Relaxed structures from a DFT study of these cases:
- MoOF4 adsorbed on a full inhibitor layer of acetylacetone (enol) (bound by Hacac + NH2* → C5H7O2* + NH3; 3.4 per nm²) on amorphous Si3N4 with 4.3 NH2 and 4.3 NH per nm²
- the reaction N-H* + MoOF4 → N-MoOF3* + HF at a full inhibitor layer of acetylacetone (enol) (bound by Hacac + NH2* → C5H7O2* + NH3; 3.4 per nm²) on amorphous Si3N4 with 4.3 NH2 and 4.3 NH per nm²
- the reaction [C5H7O2]* + MoOF4 → F* + [C5H7O2]MoOF3 at a full inhibitor layer of acetylacetone (enol) (bound by Hacac + NH2* → C5H7O2* + NH3; 3.4 per nm²) on amorphous Si3N4 with 4.3 NH2 and 4.3 NH per nm²
- MoOF4 adsorbed on a full inhibitor layer of acetylacetone (enol) (bound by Hacac + NH2* → C5H7O2* + NH3; 3.4 per nm²), less one molecule per cell, on amorphous Si3N4 with 4.3 NH2 and 4.3 NH per nm²
- the reaction N-H* + MoOF4 → N-MoOF3* + HF at a full inhibitor layer of acetylacetone (enol) (bound by Hacac + NH2* → C5H7O2* + NH3; 3.4 per nm²), less one molecule per cell, on amorphous Si3N4 with 4.3 NH2 and 4.3 NH per nm²
- the reaction MoOF4 → MoOF3* + F* at a full inhibitor layer of acetylacetone (enol) (bound by Hacac + NH2* → C5H7O2* + NH3; 3.4 per nm²), less one molecule per cell, on amorphous Si3N4 with 4.3 NH2 and 4.3 NH per nm²
- the reaction [C5H7O2]* + MoOF4 → F* + [C5H7O2]MoOF3 at a full inhibitor layer of acetylacetone (enol) (bound by Hacac + NH2* → C5H7O2* + NH3; 3.4 per nm²), less one molecule per cell, on amorphous Si3N4 with 4.3 NH2 and 4.3 NH per nm²

They can include metastable forms and reference structures, such as a clean host or a free molecule. Learned potentials proposed many of the starting structures, and made any amorphous part.

A slab (C20F4H48MoN42O9Si31), relaxed in r2SCAN+rVV10 with the first 39 atoms held:
155
Lattice="10.7284 0 0 0.5929 10.8538 0 0 0 27.5" pbc="T T F"
H 2.188 4.547 6
H 5.754 2.33 6.18
H 10.494 4.261 6.169
H 3.997 7.335 6.398
H 6.981 8.052 6.417
H 3.483 2.948 6.589
H 6.258 10.457 6.727
H 5.228 4.859 6.786
Si 1.007 4.577 6.898
H 1.956 8.568 7.009
H 10.335 1.802 7.178
N 3.734 6.919 7.282
Si 5.192 1.868 7.478
N 3.711 2.662 7.536
N 8.811 6.255 7.483
H 2.967 10.382 7.474
N 5.474 0.144 7.553
H 8.732 0.884 7.605
H 11.187 8.916 7.608
N 0.959 6.191 7.706
Si 7.428 7.49 7.714
N 8.138 0.096 7.828
Si 4.791 5.75 7.882
Si 2.231 7.385 7.867
N 10.335 8.554 8.019
N 1.193 3.546 8.275
Si 10.277 6.88 8.401
N 3.258 10.443 8.433
Si 10.619 2.415 8.501
N 6.178 6.616 8.522
Si 6.697 0.455 8.707
N 6.376 2.136 8.839
Si 2.889 3.427 8.774
Si 9.291 9.658 8.783
Si 8.696 4.95 8.914
N 7.897 8.588 8.904
N 9.094 3.269 8.985
N 3.942 4.813 9.137
N 2.371 7.853 9.543
Si 2.26 0.807 9.604
N 0.547 1.134 9.56
Si 3.472 9.262 9.651
Si 7.493 3.032 9.829
N 9.776 5.974 9.779
N 7.273 4.742 9.89
N 3.074 2.274 10.001
Si 6.648 8.916 10.05
N 4.98 8.666 10.062
Si 6.426 6.2 10.218
N 7.133 10.53 10.337
N 9.695 10.489 10.313
Si 3.925 5.094 10.828
N 3.381 10.581 10.825
Si 10.572 0.225 10.915
Si 1.97 7.08 11.099
N 7.046 7.582 11.105
N 5.013 6.283 11.23
N 2.305 5.345 11.303
N 7.762 2.464 11.444
Si 10.021 5.782 11.432
Si 8.456 10.343 11.502
Si 3.652 2.456 11.62
N 4.639 3.798 11.64
N 11.107 7.083 11.675
Si 4.699 7.925 11.664
N 10.491 4.132 11.766
N 1.032 9.714 11.756
N 4.754 1.251 12.126
N 3.037 7.964 12.141
N 10.471 1.379 12.233
Si 4.411 10.695 12.197
Si 9.411 2.798 12.276
Si 1.396 4.26 12.326
N 8.977 8.887 12.332
Si 10.652 8.573 12.413
Si 6.453 1.735 12.501
H 5.01 4.083 12.538
N 8.749 6.068 12.543
Si 7.948 7.55 12.531
N 2.188 2.73 12.562
N 5.271 9.277 12.628
N 7.396 0.388 12.877
Si 2.19 9.207 13.09
Si 1.212 1.448 13.17
N 2.35 0.033 13.356
H 7.097 4.842 13.541
H 8.996 5.714 13.467
H 5.43 9.112 13.616
H 7.834 10.753 13.75
O 6.111 2.585 13.843
O 1.13 4.938 13.836
N 9.133 3.092 13.908
O 7.064 7.621 13.934
N 0.77 8.657 13.907
H 3.697 4.864 14.211
H 9.586 0.372 14.331
H 9.422 3.938 14.387
H 5.645 5.281 14.424
H 8.609 2.479 14.509
C 6.608 4.777 14.51
H 0.855 7.927 14.602
F 3.138 8.952 14.582
F 3.807 1.5 14.806
O 0.997 1.641 14.817
C 6.449 3.363 14.869
O 4.593 6.951 14.933
H 8.759 9.472 14.904
H 3.115 3.398 15.009
C 1.752 4.998 15.008
C 3.135 4.487 15.064
C 7.333 7.944 15.21
H 9.453 7.898 15.204
H 7.195 5.311 15.252
O 9.594 5.575 15.333
C 9.729 0.43 15.409
Mo 2.872 0.01 15.482
C 8.644 8.567 15.492
C 10.697 1.493 15.735
H 10.707 10.316 15.726
O 6.556 0.558 15.778
H 8.763 0.603 15.869
O 4.861 10.088 15.92
H 3.638 4.785 15.979
C 5.055 7.306 16.012
C 6.51 2.89 16.138
C 1.103 5.462 16.115
C 10.421 5.723 16.246
C 6.42 7.752 16.191
F 2.063 10.08 16.436
C 6.331 1.507 16.531
H 8.736 8.823 16.544
C 10.753 2.261 16.833
F 2.751 1.191 16.929
H 0.769 3.045 16.869
H 6.644 3.628 16.921
H 1.691 5.518 17.021
H 3.139 7.392 16.954
C 4.184 7.31 17.248
H 6.712 8.082 17.179
C 9.949 6.133 17.611
H 8.917 6.474 17.56
H 4.324 6.368 17.789
H 8.432 0.591 17.864
C 5.859 1.278 17.944
H 4.448 8.117 17.932
H 4.818 1.605 18.023
C 9.947 2.128 18.047
H 10.592 6.902 18.045
H 5.92 0.221 18.198
H 10.634 10.832 18.213
H 9.998 5.251 18.261
C 9.345 0.793 18.426
H 6.44 1.874 18.651
O 9.85 3.076 18.818
H 9.099 0.819 19.485

A slab (C20H48N42O8Si31), relaxed in r2SCAN+rVV10 with the first 39 atoms held:
149
Lattice="10.7284 0 0 0.5929 10.8538 0 0 0 27.5" pbc="T T F"
H 2.188 4.547 6
H 5.754 2.33 6.18
H 10.494 4.261 6.169
H 3.997 7.335 6.398
H 6.981 8.052 6.417
H 3.483 2.948 6.589
H 6.258 10.457 6.727
H 5.228 4.859 6.786
Si 1.007 4.577 6.898
H 1.956 8.568 7.009
H 10.335 1.802 7.178
N 3.734 6.919 7.282
Si 5.192 1.868 7.478
N 3.711 2.662 7.536
N 8.811 6.255 7.483
H 2.967 10.382 7.474
N 5.474 0.144 7.553
H 8.732 0.884 7.605
H 11.187 8.916 7.608
N 0.959 6.191 7.706
Si 7.428 7.49 7.714
N 8.138 0.096 7.828
Si 4.791 5.75 7.882
Si 2.231 7.385 7.867
N 10.335 8.554 8.019
N 1.193 3.546 8.275
Si 10.277 6.88 8.401
N 3.258 10.443 8.433
Si 10.619 2.415 8.501
N 6.178 6.616 8.522
Si 6.697 0.455 8.707
N 6.376 2.136 8.839
Si 2.889 3.427 8.774
Si 9.291 9.658 8.783
Si 8.696 4.95 8.914
N 7.897 8.588 8.904
N 9.094 3.269 8.985
N 3.942 4.813 9.137
N 2.371 7.853 9.543
Si 2.265 0.798 9.611
N 0.545 1.133 9.551
Si 3.489 9.264 9.635
Si 7.496 3.025 9.838
N 9.794 5.967 9.787
N 7.276 4.738 9.897
N 3.07 2.273 10.004
N 4.987 8.638 10.015
Si 6.646 8.92 10.043
Si 6.427 6.2 10.215
N 7.116 10.531 10.348
N 9.66 10.513 10.314
Si 3.93 5.101 10.824
N 3.432 10.57 10.801
Si 10.546 0.252 10.892
Si 1.963 7.079 11.111
N 7.055 7.584 11.087
N 5.015 6.293 11.245
N 2.312 5.345 11.323
N 7.776 2.434 11.448
Si 10.023 5.755 11.451
Si 8.442 10.345 11.514
Si 3.667 2.454 11.618
N 4.657 3.795 11.597
Si 4.704 7.956 11.631
N 0.982 9.677 11.628
N 11.105 7.056 11.745
N 10.509 4.109 11.781
N 3.04 7.992 12.143
N 4.757 1.271 12.196
N 10.511 1.357 12.248
Si 9.436 2.757 12.283
Si 1.414 4.229 12.338
Si 4.398 10.703 12.251
Si 10.653 8.571 12.437
N 8.969 8.863 12.371
Si 6.456 1.724 12.525
H 5.089 4.065 12.471
N 8.723 6.032 12.537
Si 7.928 7.519 12.521
N 2.228 2.712 12.592
N 5.3 9.284 12.592
N 7.426 0.393 12.917
Si 2.159 9.353 12.873
Si 1.285 1.373 13.203
H 8.533 5.295 13.21
N 2.961 10.835 13.302
H 5.32 9.084 13.595
O 6.215 2.849 13.734
H 7.75 10.659 13.697
H 3.636 6.026 13.774
N 9.05 3.186 13.878
O 1.163 4.857 13.888
O 6.979 7.594 13.904
N 0.877 8.787 13.886
H 3.752 4.298 14.189
H 9.746 3.698 14.419
H 6.232 5.218 14.415
H 8.658 2.468 14.472
C 3.435 5.282 14.549
H 0.993 8.117 14.635
O 0.79 1.621 14.768
H 9.506 0.094 14.886
C 1.986 5.223 14.865
C 6.368 3.171 15.011
O 4.383 8.166 15.004
H 9.281 8.533 15.013
O 5.663 0.265 15.077
H 9.254 6.773 15.074
H 3.472 1.705 15.153
C 6.616 4.621 15.241
C 7.34 7.706 15.189
H 7.694 4.79 15.319
H 4.012 5.539 15.431
C 8.794 7.674 15.484
C 1.511 1.245 15.854
C 9.346 0.167 15.964
C 2.823 1.926 16.005
H 2.665 3.007 16.04
O 10.008 4.772 16.047
C 5.983 0.912 16.077
C 6.311 2.315 16.067
C 1.53 5.518 16.114
C 4.986 8.028 16.068
H 9.228 1.227 16.201
H 6.166 4.955 16.174
C 6.418 7.842 16.181
H 9.043 10.469 16.242
C 10.922 5.345 16.641
H 8.994 7.729 16.551
C 1.056 0.326 16.73
C 11.115 10.449 16.712
H 2.274 5.891 16.806
H 3.325 1.614 16.918
H 6.489 2.777 17.031
H 6.824 7.837 17.186
H 3.183 8.338 17.193
H 6.92 10.08 17.344
C 5.978 0.251 17.438
C 4.217 8.045 17.369
O 11 9.413 17.364
H 1.724 0.047 17.537
H 4.946 0.214 17.8
H 4.242 7.047 17.822
C 10.698 5.912 18.022
H 10.878 6.991 18.015
H 4.68 8.72 18.092
H 6.579 0.79 18.17
H 9.681 5.704 18.348
H 0.678 5.475 18.731

A slab (C20F4H48MoN42O9Si31), relaxed in r2SCAN+rVV10 with the first 39 atoms held:
155
Lattice="10.7284 0 0 0.5929 10.8538 0 0 0 27.5" pbc="T T F"
H 2.188 4.547 6
H 5.754 2.33 6.18
H 10.494 4.261 6.169
H 3.997 7.335 6.398
H 6.981 8.052 6.417
H 3.483 2.948 6.589
H 6.258 10.457 6.727
H 5.228 4.859 6.786
Si 1.007 4.577 6.898
H 1.956 8.568 7.009
H 10.335 1.802 7.178
N 3.734 6.919 7.282
Si 5.192 1.868 7.478
N 3.711 2.662 7.536
N 8.811 6.255 7.483
H 2.967 10.382 7.474
N 5.474 0.144 7.553
H 8.732 0.884 7.605
H 11.187 8.916 7.608
N 0.959 6.191 7.706
Si 7.428 7.49 7.714
N 8.138 0.096 7.828
Si 4.791 5.75 7.882
Si 2.231 7.385 7.867
N 10.335 8.554 8.019
N 1.193 3.546 8.275
Si 10.277 6.88 8.401
N 3.258 10.443 8.433
Si 10.619 2.415 8.501
N 6.178 6.616 8.522
Si 6.697 0.455 8.707
N 6.376 2.136 8.839
Si 2.889 3.427 8.774
Si 9.291 9.658 8.783
Si 8.696 4.95 8.914
N 7.897 8.588 8.904
N 9.094 3.269 8.985
N 3.942 4.813 9.137
N 2.371 7.853 9.543
N 0.555 1.136 9.542
Si 2.275 0.798 9.612
Si 3.493 9.263 9.637
Si 7.497 3.024 9.842
N 9.785 5.972 9.79
N 7.274 4.737 9.896
N 3.071 2.277 10.008
N 4.99 8.64 10.03
Si 6.65 8.918 10.047
Si 6.426 6.198 10.22
N 7.114 10.532 10.346
N 9.657 10.538 10.298
Si 3.928 5.099 10.824
N 3.444 10.57 10.804
Si 10.546 0.256 10.868
Si 1.964 7.072 11.104
N 7.048 7.585 11.099
N 5.011 6.291 11.245
N 2.306 5.339 11.309
N 7.778 2.43 11.452
Si 10.01 5.759 11.453
Si 8.446 10.369 11.502
Si 3.67 2.456 11.621
N 4.648 3.802 11.613
Si 4.706 7.95 11.643
N 0.985 9.678 11.593
N 11.106 7.053 11.735
N 10.491 4.11 11.791
N 3.037 7.985 12.141
N 4.758 1.273 12.191
N 10.508 1.349 12.233
Si 9.425 2.752 12.298
Si 1.404 4.235 12.325
N 8.98 8.883 12.324
Si 4.402 10.706 12.265
Si 10.655 8.578 12.402
Si 6.453 1.731 12.543
H 5.086 4.073 12.484
N 8.708 6.043 12.537
Si 7.942 7.545 12.524
N 2.217 2.717 12.592
N 5.275 9.272 12.629
Si 2.156 9.355 12.836
N 7.427 0.397 12.919
Si 1.285 1.368 13.15
N 2.937 10.842 13.289
H 8.737 5.489 13.386
H 5.315 9.089 13.634
O 6.263 2.893 13.712
H 7.718 10.647 13.675
O 1.151 4.905 13.849
N 9.093 3.093 13.922
O 7.067 7.654 13.945
N 0.881 8.783 13.858
H 3.707 5.797 13.986
H 9.666 3.762 14.424
H 3.613 4.059 14.384
H 8.75 2.369 14.535
H 6.116 5.262 14.524
H 1.022 8.027 14.517
F 0.81 1.67 14.688
C 3.37 5.067 14.729
O 5.472 0.307 14.872
C 1.904 5.174 14.901
H 9.541 7.617 14.948
H 9.103 9.322 14.918
C 6.221 3.185 15.009
H 7.633 4.749 15.249
O 4.469 7.871 15.183
C 7.46 7.984 15.185
C 6.55 4.609 15.284
C 8.88 8.362 15.39
O 9.761 5.412 15.53
H 3.888 5.257 15.664
C 5.492 0.945 15.927
C 5.902 2.33 16.016
C 1.33 5.511 16.095
F 2.416 0.176 16.219
C 5.168 7.74 16.186
C 6.596 7.963 16.228
H 6.205 4.913 16.27
F 2.657 2.708 16.351
C 10.647 5.538 16.381
H 9.102 8.442 16.452
H 1.748 8.787 16.578
F 10.836 2.845 16.945
H 2.011 5.662 16.921
Mo 1.388 1.502 16.998
H 5.885 2.774 17.003
H 5.081 10.273 17.018
O 10.731 0.219 17.17
C 5.094 0.296 17.224
H 7.029 8.135 17.207
H 8.412 1.264 17.407
H 3.487 7.204 17.406
C 4.558 7.344 17.512
C 1.534 8.934 17.639
C 10.229 5.72 17.823
C 11.163 9.915 17.833
H 6.577 10.836 17.775
H 4.555 0.988 17.872
H 5.019 6.422 17.878
H 9.601 6.61 17.903
H 9.609 4.868 18.104
H 1.281 7.984 18.105
H 2.453 9.317 18.091
H 4.762 8.108 18.267
C 8.384 1.146 18.494
H 0.337 5.795 18.518
O 1.89 1.463 18.581
C 10.082 9.677 18.605
H 7.497 1.636 18.89
H 9.283 1.629 18.881
C 8.939 10.542 18.875
H 10.021 8.701 19.072
O 7.953 10.063 19.424

A slab (C15FH41N42O6Si31), relaxed in r2SCAN+rVV10 with the first 39 atoms held:
136
Lattice="10.7284 0 0 0.5929 10.8538 0 0 0 27.5" pbc="T T F"
H 2.188 4.547 6
H 5.754 2.33 6.18
H 10.494 4.261 6.169
H 3.997 7.335 6.398
H 6.981 8.052 6.417
H 3.483 2.948 6.589
H 6.258 10.457 6.727
H 5.228 4.859 6.786
Si 1.007 4.577 6.898
H 1.956 8.568 7.009
H 10.335 1.802 7.178
N 3.734 6.919 7.282
Si 5.192 1.868 7.478
N 3.711 2.662 7.536
N 8.811 6.255 7.483
H 2.967 10.382 7.474
N 5.474 0.144 7.553
H 8.732 0.884 7.605
H 11.187 8.916 7.608
N 0.959 6.191 7.706
Si 7.428 7.49 7.714
N 8.138 0.096 7.828
Si 4.791 5.75 7.882
Si 2.231 7.385 7.867
N 10.335 8.554 8.019
N 1.193 3.546 8.275
Si 10.277 6.88 8.401
N 3.258 10.443 8.433
Si 10.619 2.415 8.501
N 6.178 6.616 8.522
Si 6.697 0.455 8.707
N 6.376 2.136 8.839
Si 2.889 3.427 8.774
Si 9.291 9.658 8.783
Si 8.696 4.95 8.914
N 7.897 8.588 8.904
N 9.094 3.269 8.985
N 3.942 4.813 9.137
N 2.371 7.853 9.543
N 0.547 1.135 9.55
Si 2.267 0.798 9.613
Si 3.489 9.265 9.637
Si 7.498 3.023 9.839
N 9.79 5.97 9.788
N 7.276 4.737 9.899
N 3.074 2.273 10.001
N 4.987 8.639 10.018
Si 6.646 8.92 10.044
Si 6.427 6.199 10.216
N 7.116 10.531 10.347
N 9.661 10.516 10.311
Si 3.932 5.1 10.824
N 3.431 10.571 10.808
Si 10.545 0.255 10.888
Si 1.965 7.077 11.109
N 7.049 7.584 11.094
N 5.014 6.293 11.245
N 2.314 5.344 11.322
N 7.78 2.424 11.445
Si 10.022 5.751 11.45
Si 8.445 10.343 11.511
Si 3.675 2.456 11.611
N 4.667 3.797 11.595
Si 4.705 7.954 11.631
N 0.981 9.677 11.619
N 11.107 7.051 11.742
N 10.51 4.105 11.771
N 3.039 7.992 12.143
N 4.758 1.273 12.19
N 10.514 1.355 12.247
Si 9.435 2.754 12.287
Si 1.412 4.229 12.328
Si 4.397 10.705 12.265
Si 10.657 8.568 12.427
N 8.975 8.859 12.358
Si 6.459 1.714 12.519
H 5.112 4.072 12.46
N 8.727 6.03 12.542
Si 7.938 7.517 12.52
N 2.236 2.72 12.581
N 5.29 9.278 12.6
N 7.421 0.379 12.915
Si 2.155 9.359 12.86
Si 1.291 1.39 13.194
H 8.552 5.3 13.229
N 2.946 10.844 13.313
H 5.33 9.092 13.602
O 6.34 2.847 13.727
H 7.74 10.648 13.695
H 3.575 6.042 13.814
N 9.066 3.205 13.879
O 1.138 4.855 13.883
O 7.022 7.603 13.931
N 0.881 8.777 13.879
H 3.723 4.3 14.16
H 9.762 3.725 14.407
H 8.615 2.536 14.484
H 6.183 5.249 14.588
C 3.397 5.263 14.561
H 1.015 8.059 14.578
F 0.865 1.766 14.683
O 5.301 0.255 14.827
C 1.954 5.177 14.876
C 5.989 3.158 14.973
H 9.404 7.089 14.978
H 9.263 8.848 15.048
O 4.427 8.08 15.067
C 7.408 7.817 15.192
C 6.462 4.518 15.352
H 7.555 4.519 15.404
H 3.976 5.497 15.447
C 8.869 7.912 15.456
C 4.784 1.035 15.625
C 5.258 2.391 15.823
O 9.904 4.948 15.966
C 1.495 5.427 16.137
C 5.065 7.991 16.115
C 6.506 7.945 16.204
H 3.868 10.477 16.169
H 6.064 4.83 16.315
H 2.792 1.322 16.36
C 3.613 0.61 16.472
H 9.073 7.886 16.525
C 10.872 5.312 16.632
H 4.96 2.878 16.744
H 2.25 5.719 16.856
H 6.931 8.034 17.196
H 3.264 8.087 17.276
C 4.329 7.93 17.438
H 3.901 0.61 17.528
H 4.489 6.952 17.904
C 10.684 5.659 18.095
H 4.714 8.678 18.135
H 9.622 5.736 18.32
H 0.468 6.587 18.355
H 0.389 4.868 18.714

A molecule (C5F3H7MoO3), relaxed in r2SCAN+rVV10:
19
C5F3H7MoO3
C -2.394 0.13 0.968
C -1.885 -1.286 0.957
O -2.571 -2.206 1.37
C -0.541 -1.606 0.446
C 0.399 -0.778 -0.065
C 1.736 -1.219 -0.555
O 0.165 0.538 -0.158
H -1.738 0.774 1.556
H -3.396 0.135 1.389
H -2.412 0.543 -0.043
H -0.295 -2.659 0.497
H 2.526 -0.72 0.014
H 1.862 -2.294 -0.454
H 1.855 -0.951 -1.609
Mo 1.101 2.068 -0.736
O -0.001 3.273 -0.447
F 0.85 1.453 -2.474
F 2.578 2.931 -1.438
F 2.16 1.872 0.783

A molecule (C5F3H7MoO3), relaxed in r2SCAN+rVV10:
19
C5F3H7MoO3
C -2.096 -1.853 0.373
C -1.104 -0.748 0.183
O -1.519 0.43 0.192
C 0.267 -1.091 0.005
C 1.265 -0.167 -0.172
C 2.691 -0.558 -0.357
O 1.068 1.121 -0.197
H -2.038 -2.558 -0.458
H -3.101 -1.446 0.447
H -1.857 -2.411 1.281
H 0.537 -2.137 0.01
H 3.296 -0.094 0.425
H 2.824 -1.636 -0.33
H 3.051 -0.167 -1.31
Mo -0.451 2.366 -0.035
O 0.482 3.735 -0.22
F -0.333 2.15 1.809
F -2.145 3.06 0.172
F -0.838 2.004 -1.818

A molecule (C5F3H7MoO3), relaxed in r2SCAN+rVV10:
19
C5F3H7MoO3
C -2.039 -1.399 1.284
C -0.962 -0.554 0.697
O -1.023 0.691 0.989
C 0.054 -1.101 -0.084
C 1.144 -0.357 -0.529
C 2.291 -0.994 -1.234
O 1.253 0.904 -0.336
H -2.99 -1.108 0.831
H -2.12 -1.198 2.352
H -1.867 -2.459 1.114
H 0.053 -2.166 -0.257
H 3.223 -0.717 -0.739
H 2.197 -2.075 -1.276
H 2.339 -0.593 -2.249
Mo -0.166 2.294 0.084
O 0.632 2.685 1.512
F -0.985 1.454 -1.458
F -1.725 3.232 0.354
F 0.689 3.459 -1.054

A slab (C15F4H43MoN43O7Si31), relaxed in r2SCAN+rVV10 with the first 39 atoms held:
144
Lattice="10.7284 0 0 0.5929 10.8538 0 0 0 27.5" pbc="T T F"
H 2.188 4.547 6
H 5.754 2.33 6.18
H 10.494 4.261 6.169
H 3.997 7.335 6.398
H 6.981 8.052 6.417
H 3.483 2.948 6.589
H 6.258 10.457 6.727
H 5.228 4.859 6.786
Si 1.007 4.577 6.898
H 1.956 8.568 7.009
H 10.335 1.802 7.178
N 3.734 6.919 7.282
Si 5.192 1.868 7.478
N 3.711 2.662 7.536
N 8.811 6.255 7.483
H 2.967 10.382 7.474
N 5.474 0.144 7.553
H 8.732 0.884 7.605
H 11.187 8.916 7.608
N 0.959 6.191 7.706
Si 7.428 7.49 7.714
N 8.138 0.096 7.828
Si 4.791 5.75 7.882
Si 2.231 7.385 7.867
N 10.335 8.554 8.019
N 1.193 3.546 8.275
Si 10.277 6.88 8.401
N 3.258 10.443 8.433
Si 10.619 2.415 8.501
N 6.178 6.616 8.522
Si 6.697 0.455 8.707
N 6.376 2.136 8.839
Si 2.889 3.427 8.774
Si 9.291 9.658 8.783
Si 8.696 4.95 8.914
N 7.897 8.588 8.904
N 9.094 3.269 8.985
N 3.942 4.813 9.137
N 2.371 7.853 9.543
Si 2.262 0.795 9.611
N 0.543 1.134 9.551
Si 3.489 9.259 9.63
Si 7.498 3.025 9.839
N 9.792 5.97 9.791
N 7.276 4.74 9.896
N 3.066 2.267 10.003
N 4.984 8.627 10.003
Si 6.642 8.922 10.039
Si 6.427 6.2 10.217
N 7.107 10.533 10.338
N 9.65 10.528 10.309
Si 3.935 5.093 10.828
N 3.427 10.562 10.801
Si 10.535 0.258 10.886
Si 1.968 7.079 11.109
N 7.037 7.593 11.102
N 5.018 6.286 11.249
N 2.318 5.35 11.324
N 7.798 2.443 11.449
Si 10.03 5.763 11.454
Si 8.432 10.345 11.507
Si 3.67 2.45 11.616
N 4.657 3.785 11.583
Si 4.721 7.95 11.625
N 0.973 9.678 11.607
N 10.519 4.125 11.806
N 0.385 7.059 11.751
N 3.047 8.002 12.138
N 4.745 1.265 12.225
N 10.511 1.364 12.25
Si 4.388 10.705 12.247
Si 9.44 2.769 12.276
N 8.972 8.859 12.339
H 5.158 3.978 12.448
Si 1.43 4.249 12.358
Si 10.646 8.577 12.433
Si 6.464 1.75 12.541
N 8.722 6.034 12.536
Si 7.938 7.522 12.529
N 2.232 2.721 12.595
N 5.272 9.285 12.584
Si 2.147 9.365 12.844
N 7.394 0.371 12.903
Si 1.289 1.385 13.183
H 8.605 5.342 13.267
N 2.946 10.839 13.299
H 5.745 9.275 13.484
H 7.757 10.641 13.702
N 6.195 2.866 13.817
H 3.468 6.333 13.826
N 9.037 3.165 13.889
O 1.229 4.869 13.909
O 7.067 7.744 13.924
N 0.871 8.815 13.874
H 3.962 4.655 14.057
H 7.039 3.267 14.21
H 9.711 3.713 14.425
H 8.775 2.369 14.456
H 5.556 2.545 14.532
H 6.677 5.21 14.489
C 3.47 5.505 14.541
H 0.922 8.169 14.65
O 0.795 1.632 14.763
H 9.554 0.106 14.918
C 2.072 5.144 14.909
C 6.765 7.228 15.113
O 6.238 10.165 15.131
C 7.078 5.795 15.318
H 3.542 1.102 15.363
H 8.163 5.644 15.359
H 4.046 5.787 15.419
H 2.991 2.781 15.481
C 1.493 1.32 15.86
C 2.905 1.792 15.928
C 9.288 0.313 15.957
H 9.153 1.392 16.058
O 10.108 4.543 16.058
C 6.19 7.987 16.084
F 9.518 8.126 16.113
C 5.968 9.414 16.079
C 1.688 5.076 16.209
H 8.964 10.645 16.214
H 6.665 5.431 16.256
C 0.401 4.658 16.735
C 0.949 0.565 16.853
H 2.452 5.307 16.939
C 10.995 10.76 16.86
H 3.258 1.822 16.957
H 5.963 7.467 17.006
H 4.258 10 17.179
C 5.343 9.989 17.323
H 5.089 0.16 17.462
H 1.587 0.325 17.695
O 10.839 9.843 17.697
F 0.473 7.238 17.878
Mo 9.537 8.063 17.988
F 8.195 9.363 18.015
C 0.366 4.294 18.199
O 8.561 6.721 18.166
H 5.562 9.4 18.21
H 0.629 3.235 18.289
H 10.084 4.424 18.583
H 1.076 4.87 18.789
F 9.893 8.449 19.761
